Relaxed structures: P-3m1 Co2AlSi2(01-11) on Fm-3m Cu(100)

3 cells of Co2AlSi2(01-11) on 10 of Cu(100), with [1-101] along [01-2]; the film is strained by −0.7% and −3.1% in the plane and +1.4% along its normal. The learned potential PET-MAD placed the film on the substrate, for up to three pairs of terminations. DFT then relaxed up to 6 Å on each side of the interface, with the rest of the substrate held and the rest of the film rigid, and the same atoms of each slab alone.

The interface (15 Al, 30 Co, 70 Cu and 30 Si atoms), relaxed in r2SCAN+rVV10:
145
Lattice="2.5239 7.5718 0 -7.5718 2.5239 0 0 0 38.4" pbc="T T F"
Cu -5.048 2.523 6.907
Cu -2.524 2.523 6.907
Cu 0 2.523 6.907
Cu -5.048 5.047 6.907
Cu -2.524 5.047 6.907
Cu 0 5.047 6.907
Cu -5.048 7.571 6.907
Cu -2.524 7.57 6.907
Cu 0 7.57 6.907
Cu 2.524 7.571 6.907
Cu -1.263 1.261 8.625
Cu -6.311 3.785 8.625
Cu -3.787 3.785 8.625
Cu -1.263 3.784 8.625
Cu 1.261 3.784 8.625
Cu -3.787 6.308 8.625
Cu -1.263 6.308 8.625
Cu 1.261 6.308 8.625
Cu -3.787 8.832 8.625
Cu -1.263 8.832 8.625
Cu 0.001 0.001 10.403
Cu -5.047 2.525 10.403
Cu -2.523 2.525 10.403
Cu 0.001 2.525 10.403
Cu -5.047 5.049 10.403
Cu -2.523 5.049 10.403
Cu 0.001 5.049 10.403
Cu -5.047 7.573 10.403
Cu -2.523 7.573 10.403
Cu 0.001 7.573 10.403
Cu -3.786 1.262 12.157
Cu -1.262 1.262 12.157
Cu -6.31 3.786 12.157
Cu -3.786 3.786 12.157
Cu -1.262 3.786 12.157
Cu 1.262 3.786 12.157
Cu -3.786 6.31 12.157
Cu -1.262 6.31 12.157
Cu 1.262 6.31 12.157
Cu -3.786 8.834 12.157
Cu -2.517 2.491 13.935
Cu -2.529 5.038 13.917
Cu -5.044 5.064 13.937
Cu -5.035 7.615 13.929
Cu -7.549 2.532 13.971
Cu -5.039 2.507 13.971
Cu 0.012 2.516 14.002
Cu -0.011 5.046 13.961
Cu -2.527 7.588 13.964
Cu -0.006 7.558 13.971
Cu -3.74 3.818 15.694
Cu -1.359 6.236 15.717
Cu -6.249 6.422 15.695
Cu -3.798 6.353 15.723
Cu -1.248 1.219 15.772
Cu -1.343 3.713 15.753
Cu -6.192 3.764 15.755
Cu 1.272 6.33 15.774
Cu -1.239 8.822 15.784
Cu -3.8 8.851 15.863
Cu 0.17 2.581 17.276
Cu -0.177 4.966 17.441
Cu -0.102 7.404 17.449
Cu -4.977 5.257 17.488
Cu -4.663 2.638 17.561
Cu -2.669 7.448 17.56
Cu 0.066 0.201 17.662
Cu -2.69 4.69 17.767
Cu -5.269 7.881 17.87
Cu -2.103 2.104 17.997
Si -3.429 9.255 19.217
Si -1.557 6.074 19.285
Co -5.741 3.987 19.437
Si -0.038 2.739 19.47
Co -1.375 8.32 19.5
Al 0.76 7.268 19.68
Al -3.571 3.057 19.784
Co 0.35 4.942 19.751
Al -5.215 6.283 19.773
Co -3.299 5.223 20.48
Co -5.047 8.53 20.501
Co -1.713 1.838 20.552
Si -7.205 3.243 20.936
Si -2.965 7.484 20.91
Si -1.315 4.152 20.988
Si -5.058 4.331 21.757
Si -0.868 8.565 21.817
Si 0.86 5.188 21.931
Co -3.035 3.275 22.25
Co -4.692 6.607 22.224
Co 1.18 7.459 22.236
Al -1.065 2.135 22.77
Al -2.75 5.503 22.766
Al -4.418 8.864 22.75
Co -6.628 3.558 23.217
Co -2.428 7.762 23.223
Co -0.757 4.394 23.26
Si -4.594 2.479 23.623
Si -6.266 5.827 23.62
Si -0.391 6.689 23.631
Si -2.452 3.541 24.596
Si -4.135 6.906 24.596
Si 1.754 7.747 24.596
Co -0.411 2.463 25.009
Co -2.094 5.829 25.009
Co -3.776 9.194 25.009
Al -6.008 3.872 25.489
Al -0.119 4.713 25.489
Al -1.802 8.078 25.489
Co -4.036 2.756 25.971
Co -5.719 6.121 25.971
Co 0.171 6.962 25.971
Si -1.996 1.677 26.381
Si -3.678 5.042 26.381
Si -5.361 8.407 26.381
Si -5.731 1.911 27.35
Si 0.159 2.753 27.35
Si -1.524 6.118 27.35
Co -5.371 4.193 27.733
Co 0.518 5.034 27.733
Co -1.164 8.399 27.733
Al -3.379 3.086 28.215
Al -5.062 6.451 28.215
Al 0.827 7.293 28.215
Co -1.419 1.963 28.705
Co -3.102 5.329 28.705
Co -4.785 8.694 28.705
Si -6.959 3.401 29.13
Si -1.07 4.242 29.13
Si -2.753 7.607 29.13
Si -3.115 1.118 30.04
Si -4.797 4.484 30.04
Si 1.092 5.325 30.04
Co -2.768 3.394 30.473
Co -4.45 6.76 30.473
Co 1.439 7.601 30.473
Al -0.928 2.211 31.257
Co -6.398 3.682 31.339
Co -0.509 4.524 31.339
Al -2.611 5.576 31.257
Co -2.192 7.889 31.339
Al -4.293 8.941 31.257
Si -4.474 2.545 31.623
Si -6.157 5.91 31.623
Si -0.268 6.751 31.623

The strained slab of P-3m1 Co2AlSi2(01-11) alone (15 Al, 30 Co and 30 Si atoms), relaxed in r2SCAN+rVV10:
75
Lattice="2.5239 7.5718 0 -7.5718 2.5239 0 0 0 25.6" pbc="T T F"
Si 0.093 2.703 6.716
Si -1.589 6.069 6.716
Si -3.272 9.434 6.716
Al -3.419 3.05 6.949
Al -5.102 6.415 6.949
Al 0.787 7.257 6.949
Co -5.546 4.09 6.964
Co 0.343 4.932 6.964
Co -1.339 8.297 6.964
Co -1.641 1.836 7.801
Co -3.323 5.201 7.801
Co -5.006 8.567 7.801
Si -7.174 3.276 8.245
Si -1.285 4.117 8.245
Si -2.968 7.483 8.245
Si -5.016 4.356 9.175
Si 0.874 5.197 9.175
Si -0.809 8.562 9.175
Co -2.994 3.263 9.553
Co -4.676 6.628 9.553
Co 1.213 7.469 9.553
Al -1.027 2.143 10.06
Al -2.71 5.508 10.06
Al -4.392 8.873 10.06
Co -6.613 3.557 10.549
Co -0.724 4.398 10.549
Co -2.407 7.764 10.549
Si -4.568 2.477 10.934
Si -6.251 5.842 10.934
Si -0.362 6.683 10.934
Si -2.426 3.543 11.905
Si -4.108 6.908 11.905
Si 1.781 7.75 11.905
Co -0.384 2.466 12.318
Co -2.067 5.831 12.318
Co -3.75 9.196 12.318
Al -5.982 3.874 12.798
Al -0.093 4.715 12.798
Al -1.775 8.081 12.798
Co -4.009 2.758 13.279
Co -5.692 6.123 13.279
Co 0.197 6.965 13.279
Si -1.969 1.679 13.69
Si -3.651 5.044 13.69
Si -5.334 8.41 13.69
Si -5.704 1.914 14.659
Si 0.185 2.755 14.659
Si -1.497 6.12 14.659
Co -5.344 4.195 15.042
Co 0.545 5.037 15.042
Co -1.138 8.402 15.042
Al -3.353 3.088 15.524
Al -5.035 6.454 15.524
Al 0.854 7.295 15.524
Co -1.393 1.965 16.014
Co -3.075 5.331 16.014
Co -4.758 8.696 16.014
Si -6.932 3.403 16.439
Si -1.043 4.244 16.439
Si -2.726 7.609 16.439
Si -3.088 1.121 17.349
Si -4.771 4.486 17.349
Si 1.119 5.327 17.349
Co -2.741 3.397 17.781
Co -4.424 6.762 17.781
Co 1.466 7.603 17.781
Al -0.901 2.213 18.566
Co -6.371 3.685 18.648
Co -0.482 4.526 18.648
Al -2.584 5.578 18.566
Co -2.165 7.891 18.648
Al -4.267 8.944 18.566
Si -4.447 2.547 18.932
Si -6.13 5.912 18.932
Si -0.241 6.753 18.932
